Relaxed structures from a DFT study of CO2 adsorbed on amorphous Al2O3 with 7.2 OH per nm²

They can include metastable forms and reference structures, such as a clean host or a free molecule. Learned potentials proposed many of the starting structures, and made any amorphous part.

A slab (Al36CH14O63), relaxed in r2SCAN+rVV10 with the first 52 atoms held:
114
Lattice="10.3634 0 0 -0.0736 10.699 0 0 0 29" pbc="T T F"
H 0.559 4.656 5
H 9.607 0.713 5.199
H 5.632 10.403 5.731
O 0.467 5.129 5.829
O 9.748 10.666 5.761
H 9.216 6.821 6.071
O 5.081 10.394 6.52
H 5.85 3.325 6.611
H 1.074 0.032 6.696
O 8.667 6.339 6.703
O 9.895 2.857 6.856
O 7.309 9.059 6.923
O 7.394 1.112 7.008
O 5.21 2.731 7.013
O 2.407 3.369 7.13
Al 9.449 4.684 7.081
Al 1.776 5.05 7.104
O 2.843 6.349 7.106
Al 8.641 10.293 7.097
O 1.708 0.529 7.281
Al 1.059 2.227 7.485
Al 5.694 1.061 7.626
O 7.882 4.029 7.639
O 9.609 8.793 7.656
Al 8.473 2.212 7.85
Al 5.698 9.097 7.78
Al 8.071 7.673 7.858
O 3.776 9.044 8.201
Al 3.864 3.176 8.336
O 0.419 4.942 8.326
O 9.387 0.712 8.424
Al 3.141 7.388 8.432
O 4.031 1.361 8.509
O 6.329 7.542 8.528
Al 2.936 10.63 8.5
O 5.972 10.427 8.972
Al 6.879 4.149 9.114
O 0.801 2.328 9.245
O 5.134 4.168 9.174
Al 10.305 8.272 9.16
O 1.593 7.613 9.329
O 9.011 7.104 9.36
O 7.605 2.534 9.503
O 2.728 4.054 9.619
Al 0.226 0.58 9.739
O 4.096 6.629 9.674
Al 0.954 4.024 9.782
O 1.936 10.629 9.955
O 7.274 5.504 10.122
Al 5.875 6.843 10.183
O 9.971 9.604 10.252
Al 4.009 4.947 10.604
Al 5.888 10.119 10.638
Al 8.892 5.933 10.7
O 10.054 4.545 10.954
Al 8.015 1.817 11.089
Al 1.989 7.268 11.081
O 9.744 1.323 11.223
O 6.372 8.448 11.19
O 4.388 10.539 11.486
O 6.886 0.555 11.573
O 2.477 5.652 11.57
O 5.234 5.972 11.621
O 0.269 7.423 11.664
Al 2.556 10.4 11.687
O 4.507 3.571 11.776
Al 10.097 9.126 11.897
O 2.735 8.534 12.058
O 7.63 3.119 12.186
O 2.304 1.433 12.307
O 8.61 5.927 12.508
O 0.883 10.221 12.54
Al 0.409 1.203 12.724
Al 3.485 2.587 12.839
Al 6.007 3.334 12.784
Al 9.671 4.36 12.81
Al 7.063 8.508 12.871
Al 5.351 0.238 13.027
O 8.815 8.615 12.953
Al 2.263 5.359 13.313
Al 5.127 6.143 13.325
O 0.295 2.913 13.355
O 5.067 1.91 13.496
O 0.543 5.511 13.534
Al 9.953 7.039 13.455
H 1.245 3.251 13.671
O 2.611 3.741 13.798
O 6.487 7.147 13.804
O 6.62 9.995 13.776
O 6.043 4.717 13.919
O 3.491 6.573 13.884
Al 2.849 8.341 13.925
O 3.899 9.972 13.879
O 9.426 0.903 13.967
Al 7.639 5.633 14.093
O 0.983 8.036 14.177
O 8.651 4.142 14.343
Al 8.032 10.649 14.665
H 3.876 10.102 14.843
Al 9.159 2.517 14.861
O 8.85 6.747 14.939
H 0.868 8.269 15.107
O 7.595 1.57 15.341
H 8.555 7.596 15.334
O 2.086 0.903 15.477
O 2.972 8.649 15.688
O 8.414 9.397 15.799
H 6.965 1.792 16.026
C 1.389 0.312 16.194
O 10.094 2.511 16.306
H 3.034 7.915 16.299
H 0.22 3.297 16.546
H 9.049 9.598 16.49
O 0.641 10.392 16.908

A slab (Al36CH14O63), relaxed in r2SCAN+rVV10 with the first 52 atoms held:
114
Lattice="10.3634 0 0 -0.0736 10.699 0 0 0 29" pbc="T T F"
H 0.559 4.656 5
H 9.607 0.713 5.199
H 5.632 10.403 5.731
O 0.467 5.129 5.829
O 9.748 10.666 5.761
H 9.216 6.821 6.071
O 5.081 10.394 6.52
H 5.85 3.325 6.611
H 1.074 0.032 6.696
O 8.667 6.339 6.703
O 9.895 2.857 6.856
O 7.309 9.059 6.923
O 7.394 1.112 7.008
O 5.21 2.731 7.013
O 2.407 3.369 7.13
Al 9.449 4.684 7.081
Al 1.776 5.05 7.104
O 2.843 6.349 7.106
Al 8.641 10.293 7.097
O 1.708 0.529 7.281
Al 1.059 2.227 7.485
Al 5.694 1.061 7.626
O 7.882 4.029 7.639
O 9.609 8.793 7.656
Al 8.473 2.212 7.85
Al 5.698 9.097 7.78
Al 8.071 7.673 7.858
O 3.776 9.044 8.201
Al 3.864 3.176 8.336
O 0.419 4.942 8.326
O 9.387 0.712 8.424
Al 3.141 7.388 8.432
O 4.031 1.361 8.509
O 6.329 7.542 8.528
Al 2.936 10.63 8.5
O 5.972 10.427 8.972
Al 6.879 4.149 9.114
O 0.801 2.328 9.245
O 5.134 4.168 9.174
Al 10.305 8.272 9.16
O 1.593 7.613 9.329
O 9.011 7.104 9.36
O 7.605 2.534 9.503
O 2.728 4.054 9.619
Al 0.226 0.58 9.739
O 4.096 6.629 9.674
Al 0.954 4.024 9.782
O 1.936 10.629 9.955
O 7.274 5.504 10.122
Al 5.875 6.843 10.183
O 9.971 9.604 10.252
Al 4.009 4.947 10.604
Al 5.889 10.123 10.642
Al 8.891 5.933 10.7
O 10.055 4.548 10.954
Al 8.014 1.819 11.089
Al 1.99 7.269 11.084
O 9.743 1.329 11.21
O 6.375 8.447 11.184
O 4.388 10.528 11.501
O 6.891 0.554 11.576
O 2.473 5.648 11.565
O 5.234 5.972 11.621
O 0.27 7.426 11.668
Al 2.55 10.397 11.692
O 4.512 3.571 11.771
Al 10.094 9.126 11.897
O 2.736 8.533 12.069
O 7.63 3.124 12.181
O 2.304 1.43 12.318
O 8.612 5.931 12.511
O 0.876 10.227 12.537
Al 0.392 1.207 12.712
Al 3.488 2.589 12.829
Al 6.01 3.332 12.785
Al 9.673 4.364 12.811
Al 7.064 8.5 12.86
Al 5.331 0.233 13.045
O 8.814 8.621 12.963
O 0.298 2.915 13.342
Al 2.266 5.352 13.309
Al 5.127 6.138 13.326
O 5.064 1.911 13.495
O 0.547 5.516 13.536
Al 9.958 7.042 13.462
H 1.244 3.249 13.66
O 2.617 3.736 13.797
O 6.488 7.146 13.8
O 6.603 9.978 13.774
O 9.389 0.92 13.921
O 6.045 4.714 13.918
O 3.489 6.563 13.872
Al 2.849 8.334 13.938
O 3.844 10.013 13.909
Al 7.639 5.629 14.097
O 0.984 8.048 14.187
O 8.655 4.141 14.343
Al 8.018 10.665 14.641
Al 9.153 2.512 14.862
O 8.852 6.743 14.943
H 3.833 10.169 14.868
H 0.816 8.389 15.073
O 7.581 1.573 15.329
H 8.556 7.58 15.353
O 3.058 8.563 15.699
O 8.438 9.436 15.8
H 6.941 1.757 16.017
O 10.103 2.445 16.287
H 2.968 7.788 16.255
H 0.278 3.184 16.565
H 8.964 9.691 16.559
O 5.473 10.216 16.592
C 5.625 9.07 16.732
O 5.798 7.939 16.905

A slab (Al36CH14O63), relaxed in r2SCAN+rVV10 with the first 52 atoms held:
114
Lattice="10.3634 0 0 -0.0736 10.699 0 0 0 29" pbc="T T F"
H 0.559 4.656 5
H 9.607 0.713 5.199
H 5.632 10.403 5.731
O 0.467 5.129 5.829
O 9.748 10.666 5.761
H 9.216 6.821 6.071
O 5.081 10.394 6.52
H 5.85 3.325 6.611
H 1.074 0.032 6.696
O 8.667 6.339 6.703
O 9.895 2.857 6.856
O 7.309 9.059 6.923
O 7.394 1.112 7.008
O 5.21 2.731 7.013
O 2.407 3.369 7.13
Al 9.449 4.684 7.081
Al 1.776 5.05 7.104
O 2.843 6.349 7.106
Al 8.641 10.293 7.097
O 1.708 0.529 7.281
Al 1.059 2.227 7.485
Al 5.694 1.061 7.626
O 7.882 4.029 7.639
O 9.609 8.793 7.656
Al 8.473 2.212 7.85
Al 5.698 9.097 7.78
Al 8.071 7.673 7.858
O 3.776 9.044 8.201
Al 3.864 3.176 8.336
O 0.419 4.942 8.326
O 9.387 0.712 8.424
Al 3.141 7.388 8.432
O 4.031 1.361 8.509
O 6.329 7.542 8.528
Al 2.936 10.63 8.5
O 5.972 10.427 8.972
Al 6.879 4.149 9.114
O 0.801 2.328 9.245
O 5.134 4.168 9.174
Al 10.305 8.272 9.16
O 1.593 7.613 9.329
O 9.011 7.104 9.36
O 7.605 2.534 9.503
O 2.728 4.054 9.619
Al 0.226 0.58 9.739
O 4.096 6.629 9.674
Al 0.954 4.024 9.782
O 1.936 10.629 9.955
O 7.274 5.504 10.122
Al 5.875 6.843 10.183
O 9.971 9.604 10.252
Al 4.009 4.947 10.604
Al 5.89 10.123 10.64
Al 8.891 5.936 10.699
O 10.053 4.548 10.952
Al 8.018 1.818 11.089
Al 1.987 7.267 11.083
O 9.745 1.324 11.221
O 6.373 8.449 11.189
O 4.39 10.537 11.492
O 6.891 0.554 11.576
O 2.475 5.648 11.57
O 5.234 5.971 11.621
O 0.265 7.424 11.664
Al 2.555 10.398 11.688
O 4.511 3.568 11.77
Al 10.098 9.128 11.899
O 2.736 8.532 12.058
O 7.631 3.121 12.185
O 2.3 1.441 12.286
O 8.61 5.933 12.509
O 0.884 10.225 12.538
Al 0.412 1.205 12.722
Al 3.483 2.586 12.824
Al 6.007 3.334 12.783
Al 9.67 4.367 12.806
Al 7.062 8.507 12.868
Al 5.337 0.234 13.039
O 8.813 8.627 12.963
O 0.293 2.919 13.34
Al 2.265 5.357 13.315
Al 5.124 6.143 13.325
O 5.062 1.912 13.5
O 0.544 5.514 13.535
Al 9.957 7.043 13.461
H 1.232 3.255 13.657
O 2.623 3.74 13.8
O 6.486 7.147 13.802
O 6.612 9.991 13.78
O 6.042 4.716 13.918
O 3.489 6.57 13.88
Al 2.845 8.34 13.931
O 3.865 9.996 13.883
O 9.418 0.92 13.954
Al 7.635 5.636 14.089
O 0.98 8.045 14.173
O 8.648 4.147 14.341
Al 8.036 10.653 14.646
Al 9.15 2.519 14.848
H 3.814 10.132 14.845
O 8.849 6.745 14.942
H 0.841 8.373 15.07
O 7.579 1.57 15.32
H 8.561 7.591 15.344
O 2.173 1.2 15.355
O 2.999 8.621 15.688
O 8.461 9.422 15.795
H 6.904 1.805 15.955
C 2.325 2.027 16.162
O 10.112 2.544 16.28
H 3.047 7.872 16.281
H 8.956 9.666 16.578
H 10.25 3.381 16.723
O 2.563 2.82 16.972

A slab (Al36CH14O63), relaxed in r2SCAN+rVV10 with the first 52 atoms held:
114
Lattice="10.3634 0 0 -0.0736 10.699 0 0 0 29" pbc="T T F"
H 0.559 4.656 5
H 9.607 0.713 5.199
H 5.632 10.403 5.731
O 0.467 5.129 5.829
O 9.748 10.666 5.761
H 9.216 6.821 6.071
O 5.081 10.394 6.52
H 5.85 3.325 6.611
H 1.074 0.032 6.696
O 8.667 6.339 6.703
O 9.895 2.857 6.856
O 7.309 9.059 6.923
O 7.394 1.112 7.008
O 5.21 2.731 7.013
O 2.407 3.369 7.13
Al 9.449 4.684 7.081
Al 1.776 5.05 7.104
O 2.843 6.349 7.106
Al 8.641 10.293 7.097
O 1.708 0.529 7.281
Al 1.059 2.227 7.485
Al 5.694 1.061 7.626
O 7.882 4.029 7.639
O 9.609 8.793 7.656
Al 8.473 2.212 7.85
Al 5.698 9.097 7.78
Al 8.071 7.673 7.858
O 3.776 9.044 8.201
Al 3.864 3.176 8.336
O 0.419 4.942 8.326
O 9.387 0.712 8.424
Al 3.141 7.388 8.432
O 4.031 1.361 8.509
O 6.329 7.542 8.528
Al 2.936 10.63 8.5
O 5.972 10.427 8.972
Al 6.879 4.149 9.114
O 0.801 2.328 9.245
O 5.134 4.168 9.174
Al 10.305 8.272 9.16
O 1.593 7.613 9.329
O 9.011 7.104 9.36
O 7.605 2.534 9.503
O 2.728 4.054 9.619
Al 0.226 0.58 9.739
O 4.096 6.629 9.674
Al 0.954 4.024 9.782
O 1.936 10.629 9.955
O 7.274 5.504 10.122
Al 5.875 6.843 10.183
O 9.971 9.604 10.252
Al 4.009 4.947 10.604
Al 5.88 10.114 10.64
Al 8.895 5.936 10.703
O 10.055 4.545 10.95
Al 8.009 1.815 11.091
Al 1.988 7.261 11.077
O 9.738 1.325 11.213
O 6.373 8.452 11.199
O 4.385 10.53 11.511
O 6.873 0.552 11.582
O 2.486 5.652 11.579
O 5.231 5.976 11.624
O 0.267 7.409 11.646
Al 2.549 10.403 11.675
O 4.517 3.564 11.769
Al 10.105 9.113 11.893
O 2.726 8.542 12.046
O 7.624 3.117 12.182
O 2.316 1.42 12.338
O 8.614 5.919 12.51
O 0.88 10.226 12.53
Al 0.393 1.203 12.716
Al 3.497 2.59 12.837
Al 6.01 3.337 12.791
Al 9.675 4.359 12.809
Al 7.076 8.513 12.883
O 8.825 8.604 12.945
Al 5.384 0.237 13.028
O 0.312 2.916 13.326
Al 2.272 5.363 13.325
Al 5.132 6.155 13.329
O 5.069 1.902 13.501
O 0.551 5.506 13.533
Al 9.969 7.037 13.46
H 1.245 3.251 13.651
O 2.641 3.749 13.803
O 6.494 7.152 13.809
O 6.646 10.003 13.803
O 9.406 0.926 13.939
O 6.045 4.723 13.918
O 3.493 6.603 13.887
Al 2.808 8.331 13.899
O 3.944 9.888 13.934
Al 7.647 5.63 14.097
O 0.997 8.039 14.159
O 8.655 4.128 14.339
Al 8.069 10.646 14.697
Al 9.175 2.513 14.881
O 8.861 6.738 14.935
H 4.021 10.015 14.89
H 0.795 8.31 15.107
H 8.579 7.586 15.344
O 7.631 1.554 15.409
O 3.005 8.553 15.771
O 8.497 9.387 15.796
H 7.12 1.726 16.2
O 10.166 2.502 16.28
H 9.303 9.454 16.318
H 0.3 3.279 16.529
O 0.929 8.739 16.62
C 2.165 8.741 16.715
O 2.75 8.961 17.904
H 2.034 9.094 18.538
